Relaxed structures from a DFT study of SiHMe3 adsorbed on a free sheet of graphene

They can include metastable forms and reference structures, such as a clean host or a free molecule. Learned potentials proposed many of the starting structures, and made any amorphous part.

A slab (C53H10Si), relaxed in r2SCAN+rVV10 with the first atom held:
64
Lattice="12.2736 0 0 -6.1368 10.6293 0 0 0 21" pbc="T T F"
C 0 0 5.001
C 2.454 -0.001 4.995
C 4.909 -0.001 4.999
C 7.364 0 5.013
C 9.819 0 5.014
C 0 1.417 5.001
C 2.455 1.417 4.995
C 4.91 1.417 4.999
C 7.364 1.417 5.01
C 9.819 1.417 5.013
C -1.227 2.126 5.009
C 1.227 2.126 4.996
C 3.682 2.126 4.998
C 6.137 2.126 5.002
C 8.591 2.126 5.014
C -1.227 3.543 5.012
C 1.227 3.543 5
C 3.682 3.543 5
C 6.137 3.543 5.003
C 8.592 3.543 5.014
C -2.455 4.252 5.016
C 0 4.252 5.009
C 2.455 4.252 5.002
C 4.91 4.252 5.003
C 7.364 4.252 5.012
C -2.455 5.669 5.017
C 0 5.669 5.014
C 2.455 5.669 5.011
C 4.91 5.669 5.011
C 7.364 5.669 5.015
C -3.682 6.377 5.016
C -1.227 6.377 5.016
C 1.227 6.378 5.015
C 3.682 6.377 5.014
C 6.137 6.377 5.014
C -3.682 7.794 5.011
C -1.227 7.794 5.014
C 1.227 7.795 5.017
C 3.682 7.795 5.017
C 6.137 7.795 5.013
C -4.91 8.503 5.009
C -2.455 8.503 5.008
C 0 8.503 5.014
C 2.455 8.503 5.018
C 4.909 8.503 5.014
C -4.909 9.92 5.001
C -2.455 9.92 4.997
C 0 9.92 5.009
C 2.455 9.92 5.016
C 4.91 9.921 5.01
H 3.7 0.29 7.564
H 2.122 2.997 7.582
H 5.229 2.999 7.573
C 3.688 0.314 8.657
C 2.144 2.963 8.674
C 5.207 2.977 8.666
H 1.234 2.458 9.007
H 6.123 2.487 9.004
H 2.106 3.993 9.037
H 5.232 4.011 9.017
H -3.335 10.398 8.989
H -1.57 10.399 9.009
Si 3.681 2.081 9.271
H 3.684 2.073 10.764

A slab (C53H10Si), relaxed in r2SCAN+rVV10 with the first atom held:
64
Lattice="12.2736 0 0 -6.1368 10.6293 0 0 0 21" pbc="T T F"
C 0 0 5.001
C 2.455 0 5
C 4.91 0 4.99
C 7.364 0 4.981
C 9.82 0 4.986
C 0 1.417 4.991
C 2.455 1.417 4.996
C 4.91 1.417 4.989
C 7.365 1.417 4.979
C 9.82 1.417 4.982
C -1.227 2.126 4.983
C 1.227 2.125 4.993
C 3.682 2.126 4.992
C 6.137 2.126 4.984
C 8.592 2.126 4.979
C -1.227 3.542 4.984
C 1.228 3.543 4.989
C 3.682 3.543 4.989
C 6.137 3.543 4.986
C 8.592 3.543 4.984
C -2.454 4.251 4.986
C 0 4.251 4.987
C 2.455 4.251 4.988
C 4.91 4.252 4.988
C 7.365 4.252 4.987
C -2.454 5.669 4.989
C 0 5.669 4.987
C 2.455 5.669 4.986
C 4.91 5.669 4.988
C 7.365 5.669 4.991
C -3.682 6.377 4.993
C -1.227 6.377 4.989
C 1.228 6.377 4.986
C 3.682 6.377 4.986
C 6.137 6.377 4.992
C -3.682 7.795 4.998
C -1.227 7.795 4.991
C 1.228 7.795 4.985
C 3.683 7.795 4.983
C 6.137 7.795 4.995
C -4.909 8.503 5.001
C -2.454 8.503 4.996
C 0 8.503 4.987
C 2.455 8.503 4.983
C 4.91 8.504 4.988
C -4.909 9.921 5.004
C -2.454 9.921 4.996
C 0 9.92 4.986
C 2.455 9.921 4.983
C 4.91 9.921 4.992
H 8.294 0.802 7.631
H 3.76 8.873 7.631
H 11.346 0.979 7.69
H 5.302 8.739 8.478
C 4.295 9.16 8.539
C 8.752 1.099 8.578
H 8.761 2.19 8.614
Si 10.476 0.39 8.748
H 8.105 0.743 9.384
H 3.788 8.689 9.385
C 11.204 0.836 10.413
H -0.058 0.439 10.521
H -1.017 1.919 10.546
H 10.599 0.429 11.227

A slab (C53H10Si), relaxed in r2SCAN+rVV10 with the first atom held:
64
Lattice="12.2736 0 0 -6.1368 10.6293 0 0 0 21" pbc="T T F"
C 0 0 5.001
C 8.592 2.126 4.946
C -1.227 3.543 4.946
C 8.592 3.543 4.943
C -2.455 4.252 4.942
C 2.455 0 4.997
C 4.91 0 4.983
C 7.364 0 4.972
C 9.819 0 4.973
C 0 1.417 4.983
C 2.455 1.417 4.992
C 4.91 1.417 4.981
C 7.364 1.417 4.962
C 9.819 1.417 4.953
C -1.227 2.126 4.957
C 1.227 2.126 4.985
C 3.682 2.126 4.986
C 6.137 2.126 4.97
C 1.227 3.543 4.975
C 3.682 3.543 4.982
C 6.137 3.543 4.969
C 0 4.252 4.961
C 2.455 4.252 4.98
C 4.91 4.252 4.979
C 7.364 4.252 4.959
C -2.454 5.669 4.957
C 0 5.669 4.967
C 2.455 5.669 4.98
C 4.91 5.669 4.983
C 7.364 5.669 4.971
C -3.682 6.377 4.971
C -1.227 6.378 4.967
C 1.227 6.378 4.977
C 3.682 6.378 4.985
C 6.137 6.377 4.984
C -3.682 7.795 4.986
C -1.227 7.795 4.978
C 1.228 7.795 4.98
C 3.682 7.795 4.988
C 6.137 7.795 4.994
C -4.909 8.503 4.997
C -2.455 8.503 4.985
C 0 8.503 4.98
C 2.455 8.504 4.983
C 4.91 8.503 4.994
C -4.909 9.921 5.002
C -2.455 9.921 4.99
C 0 9.921 4.979
C 2.455 9.921 4.976
C 4.91 9.921 4.992
H 9.126 1.325 7.59
H -0.518 3.051 7.571
H 8.934 4.463 7.568
C 9.149 1.371 8.681
C -0.559 3.061 8.663
C 8.964 4.437 8.66
H 9.698 0.496 9.038
H 8.121 1.287 9.039
H 0.03 2.215 9.025
H -0.072 3.977 9.005
H 7.933 4.402 9.02
H -2.868 5.375 9.002
Si 9.945 2.961 9.264
H 9.949 2.973 10.756

A slab (C53H10Si), relaxed in r2SCAN+rVV10 with the first atom held:
64
Lattice="12.2736 0 0 -6.1368 10.6293 0 0 0 21" pbc="T T F"
C 0 0 5.001
C 2.455 0 4.994
C 4.91 0 4.997
C 7.365 0 4.997
C 9.819 0 4.994
C 0 1.417 4.999
C 2.455 1.417 4.994
C 4.91 1.417 4.997
C 7.365 1.417 4.997
C 9.82 1.417 4.995
C -1.227 2.125 4.997
C 1.228 2.126 4.996
C 3.683 2.126 4.996
C 6.137 2.125 4.997
C 8.592 2.125 4.996
C -1.227 3.542 5
C 1.228 3.542 5
C 3.683 3.543 4.998
C 6.137 3.543 4.997
C 8.592 3.542 4.997
C -2.454 4.251 4.999
C 0 4.251 5.001
C 2.455 4.251 5
C 4.91 4.251 4.998
C 7.365 4.251 4.997
C -2.454 5.668 4.999
C 0.001 5.668 5.001
C 2.455 5.669 5.001
C 4.91 5.669 4.997
C 7.365 5.668 4.996
C -3.682 6.377 4.996
C -1.227 6.377 5
C 1.228 6.377 5.001
C 3.683 6.377 4.998
C 6.137 6.377 4.994
C -3.681 7.794 4.995
C -1.227 7.794 4.999
C 1.228 7.794 5
C 3.683 7.795 4.997
C 6.137 7.794 4.99
C -4.909 8.503 4.992
C -2.454 8.503 4.997
C 0.001 8.503 4.999
C 2.455 8.503 4.999
C 4.91 8.503 4.993
C -4.909 9.92 4.996
C -2.454 9.92 4.996
C 0.001 9.92 4.998
C 2.456 9.92 4.997
C 4.91 9.92 4.996
H 1.628 0.786 7.626
H 6.324 8.765 7.621
H 10.828 0.744 7.725
C 1.149 1.074 8.564
H 1.05 2.162 8.568
H 4.853 8.501 8.558
C 5.819 9.009 8.558
Si 11.765 0.23 8.766
H 1.824 0.797 9.378
H 6.416 8.59 9.373
C 11.04 0.619 10.447
H 10.066 0.144 10.578
H 10.906 1.694 10.583
H 11.694 0.261 11.245
